Relaxed structures: amorphous Si69Al17Zr14 oxide

A learned potential made each cell by melting and quenching, and DFT then relaxed it at 0 K.

A cell of the glass, with its volume free (Al6O67Si24Zr5), relaxed in r2SCAN+rVV10:
102
Lattice="11.2669 0 0 0 11.2669 0 0 0 11.2669" pbc="T T T"
O 6.359 6.841 0.048
O 2.703 3.229 0.415
Si 1.317 6.759 0.36
O 6.053 10.275 0.528
O 5.109 4.63 0.73
O 9.007 7.03 0.679
Zr 3.943 9.834 0.67
O 8.087 2.707 0.844
O 3.715 0.874 0.86
O 2.048 10.142 1.013
O 10.677 9.986 1.075
Al 3.459 4.537 1.196
O 2.409 5.945 1.232
Si 7.489 6.946 1.234
O 0.819 7.858 1.434
Si 0.797 9.452 1.707
O 3.951 8.212 1.912
O 5.853 1.969 1.984
Si 7.457 1.868 2.078
O 7.521 5.581 2.108
O 7.197 8.262 2.109
O 7.873 0.321 2.259
Si 4.463 1.221 2.302
Zr 6.685 10.063 2.67
O 4.772 10.941 2.748
O 11.108 4.502 3.049
Zr 8.973 4.633 3.016
O 3.734 4.915 2.968
O 3.64 2.26 3.233
Zr 3.289 6.95 3.207
O 7.982 2.75 3.327
O 1.049 9.564 3.322
O 9.691 6.267 3.917
O 1.119 6.995 3.893
Si 3.942 3.668 4.087
Si 11.223 5.731 4.085
Si 0.522 8.541 4.455
O 10.212 8.563 4.545
O 5.445 3.734 4.562
O 6.614 9.417 4.585
O 4.509 7.623 4.672
Al 7.006 3.103 4.806
O 8.029 4.566 4.895
O 2.858 4.061 5.161
O 9.109 10.944 5.153
Si 5.767 8.32 5.481
O 0.241 5.376 5.641
O 6.989 1.689 5.701
O 6.987 7.296 5.84
O 1.207 8.689 5.902
Zr 8.874 9.212 5.868
Al 7.894 5.839 6.063
Al 8.328 0.808 6.251
O 0.752 2.851 6.475
Al 2.348 3.476 6.713
O 9.348 6.516 6.685
O 9.485 1.926 6.916
O 5.411 9.124 6.865
Si 10.758 5.815 6.999
O 3.357 2.139 7.14
O 7.587 10.64 7.135
O 10.287 9.202 7.285
Si 10.788 2.665 7.426
Si 0.485 8.544 7.391
O 7.522 4.705 7.451
O 5.019 5.38 7.531
O 10.337 4.356 7.778
O 0.374 6.931 7.765
Si 6.109 10.316 7.752
O 5.113 0.297 7.852
O 2.508 4.768 7.939
O 3.333 7.376 8.13
Si 4.459 1.733 8.184
O 5.678 2.831 8.189
Si 6.086 4.362 8.186
Si 3.649 5.801 8.357
O 1.522 9.204 8.446
O 0.025 2.026 8.823
Al 8.782 4.575 8.77
Si 2.675 8.381 9.234
O 6.442 9.843 9.274
O 8.609 3.07 9.52
O 9.167 6.04 9.527
O 3.852 1.718 9.708
O 6.53 4.803 9.695
O 10.813 10.793 9.809
O 4.161 5.773 9.93
O 3.703 9.344 10.039
Si 11.264 1.063 10.098
O 10.497 8.268 10.24
O 7.504 0.824 10.378
O 2.006 7.452 10.374
Si 7.122 10.515 10.569
O 1.466 1.113 10.749
Si 8.566 2.03 10.703
Si 9.96 6.792 10.668
Si 5.546 5.533 10.773
Si 10.12 9.733 10.819
O 8.512 9.787 10.924
Si 2.894 1.813 10.995
O 10.073 1.558 11.088
O 0.008 5.932 11.146

A cell of the glass, with its volume free (Al6O67Si24Zr5), relaxed in r2SCAN+rVV10:
102
Lattice="11.3388 0 0 0 11.3388 0 0 0 11.3388" pbc="T T T"
O 8.285 0.165 0.04
O 9.353 6.486 0.117
O 3.508 1.627 0.322
Si 0.894 5.295 0.281
O 0.967 9.004 0.357
O 2.355 4.647 0.478
O 3.753 9.341 0.684
Zr 4.137 3.714 0.829
Al 8.34 7.8 0.755
O 8.513 4.162 0.887
O 0.981 1.745 0.975
O 5.84 11.04 0.996
O 6.841 2.12 1.14
Si 7.258 0.556 1.199
Si 2.217 9.037 1.297
O 5.891 4.525 1.418
O 6.751 7.775 1.371
O 9.696 8.552 1.608
Si 7.215 3.644 1.662
O 0.395 5.873 1.815
O 2.423 7.622 2.141
Zr 5.343 8.733 2.202
O 2.051 10.292 2.309
Si 1.037 2.278 2.515
O 7.968 0.213 2.61
O 2.435 3.146 2.689
O 11.162 3.216 2.89
Si 1.249 6.82 2.933
Si 10.225 8.792 3.109
O 4.784 2.618 3.184
O 7.492 3.469 3.301
Al 11.164 4.851 3.346
O 0.193 7.906 3.443
O 10.854 10.286 3.357
O 1.097 1.038 3.531
O 4.769 7.437 3.504
O 6.23 9.877 3.466
Si 1.062 10.772 3.511
O 4.068 4.983 3.701
Si 3.559 3.457 3.839
O 9.62 5.263 3.972
O 1.289 5.645 4.028
Si 7.209 11.056 3.976
O 9.007 8.32 4.09
Al 6.229 2.507 4.153
Si 4.927 6.155 4.462
O 6.392 0.899 4.608
O 6.522 5.826 4.638
O 1.812 10.244 4.823
Zr 8.127 4.795 5.061
O 8.236 10.506 5.108
O 3.172 3.043 5.311
Si 8.248 8.914 5.406
O 6.443 3.322 5.681
O 6.718 8.405 5.653
O 4.227 9.468 5.658
O 4.201 6.36 5.881
Si 2.943 10.42 5.955
O 3.451 0.587 6.169
Si 3.131 2.113 6.649
Si 5.52 9.033 6.558
O 9.051 8.483 6.716
O 8.567 3.536 6.813
O 0.212 7.888 6.798
O 9.59 5.854 6.865
O 1.619 2.18 7.155
Si 7.038 2.971 7.179
O 6.083 10.363 7.246
Si 10.074 7.374 7.301
O 2.168 9.874 7.267
Si 4.004 6.734 7.455
O 6.997 1.431 7.633
O 4.156 2.62 7.746
O 2.525 7.321 7.739
O 5.06 7.975 7.695
Si 1.437 8.478 7.693
Al 9.614 4.416 8.001
O 11.009 3.452 8.223
Si 6.655 0.031 8.341
O 6.472 3.948 8.273
O 4.182 5.504 8.41
Si 0.679 2.255 8.463
O 0.102 0.771 8.713
Al 4.796 3.937 8.705
O 10.066 7.413 8.895
O 8.044 10.787 8.933
O 0.861 9.021 9.12
O 5.487 0.093 9.524
O 8.95 4.64 9.579
Al 0.586 10.714 9.59
O 1.628 2.539 9.82
O 10.378 10.273 10.319
Si 8.759 10.376 10.317
O 4.665 3.623 10.406
O 2.062 11.334 10.499
O 0.821 6.554 10.648
Zr 10.816 8.037 10.612
O 8.404 8.853 10.707
Si 1.95 1.561 11.045
Zr 4.317 11.161 11.045
Si 9.418 4.875 11.075
O 10.956 4.335 11.309

A cell of the glass, with its volume free (Al6O67Si24Zr5), relaxed in r2SCAN+rVV10:
102
Lattice="11.113 0 0 0 11.113 0 0 0 11.113" pbc="T T T"
Si 6.258 9.784 0.044
Si 3.92 0.267 0.254
O 3.149 8.049 0.307
Si 3.407 6.521 0.606
Al 1.822 9.049 0.657
O 8.604 3.423 0.823
O 2.033 5.717 0.837
O 9.299 7.698 0.788
O 10.263 10.421 0.865
O 0.45 3.706 1.038
Al 5.97 2.452 1.097
O 6.894 6.034 1.102
O 4.789 1.158 1.255
O 2.949 10.464 1.334
O 6.04 9.634 1.613
O 5.425 3.95 1.653
O 0.636 8.368 1.695
Si 1.017 4.982 1.852
O 4.37 6.367 1.888
Si 10.425 7.517 1.991
Si 5.686 5.46 2.07
O 10.819 5.95 2.087
O 9.847 1.492 2.167
Si 8.674 2.614 2.204
O 7.204 1.835 2.336
Si 9.868 10.995 2.295
O 8.467 10.371 2.769
Si 3.187 10.488 3.025
Zr 6.449 10.924 3.057
O 9.161 3.683 3.292
O 1.707 4.702 3.282
O 2.061 0.421 3.518
O 9.859 7.877 3.53
O 2.832 8.961 3.511
O 10.804 10.489 3.549
O 6.028 5.636 3.635
O 4.554 10.977 3.622
O 6.829 9.62 4.469
Si 0.87 11.097 4.495
Si 9.441 4.344 4.719
Al 1.48 5.219 4.899
O 8.226 5.354 4.943
O 10.748 5.357 4.937
Al 10.601 7.138 4.928
O 1.34 7.156 4.947
O 8.939 0.644 4.973
O 6.395 3.359 4.994
Si 6.619 4.998 4.97
Si 2.287 8.541 4.995
Zr 8.691 9.729 4.952
O 0.353 1.244 5.318
O 1.317 9.802 5.404
O 9.687 3.153 5.731
Si 9.938 1.564 5.853
O 3.489 8.317 6.031
O 6.196 0.94 6.129
O 2.245 4.462 6.221
O 9.823 8.046 6.225
Si 5.887 2.535 6.34
O 6.127 5.591 6.369
O 4.274 2.745 6.493
O 7.945 10.015 6.777
Si 6.609 10.83 7.157
Si 3.217 3.706 7.267
O 5.366 9.786 7.288
O 9.863 1.257 7.372
Si 4.158 8.745 7.469
O 6.66 3.147 7.615
Al 6.996 4.847 7.703
O 8.668 5.188 7.671
Si 10.309 7.883 7.836
O 0.482 8.855 7.882
O 10.935 6.37 7.956
O 4.055 4.802 8.129
O 1.338 0.279 8.327
O 2.412 2.747 8.337
O 4.607 7.415 8.261
O 3 9.445 8.33
Si 9.984 5.186 8.548
O 6.868 0.463 8.577
Si 1.486 9.788 8.727
O 10.786 3.839 8.812
Al 10.325 0.955 8.942
Si 4.749 5.981 8.971
O 9.234 7.934 9.068
Si 1.88 1.544 9.249
O 6.402 5.726 9.167
O 9.931 10.434 9.192
Si 7.426 1.195 9.885
O 8.965 1.745 9.859
O 0.44 1.776 10.009
O 9.428 5.348 10.155
O 2.987 1.065 10.335
O 1.216 9.638 10.289
O 4.174 5.884 10.45
O 7.046 8.522 10.499
O 4.884 10.361 10.517
O 6.444 2.231 10.56
Zr 9.175 9.478 10.59
Zr 10.241 3.356 10.741
Zr 7.852 6.573 10.659
O 7.507 10.919 10.921
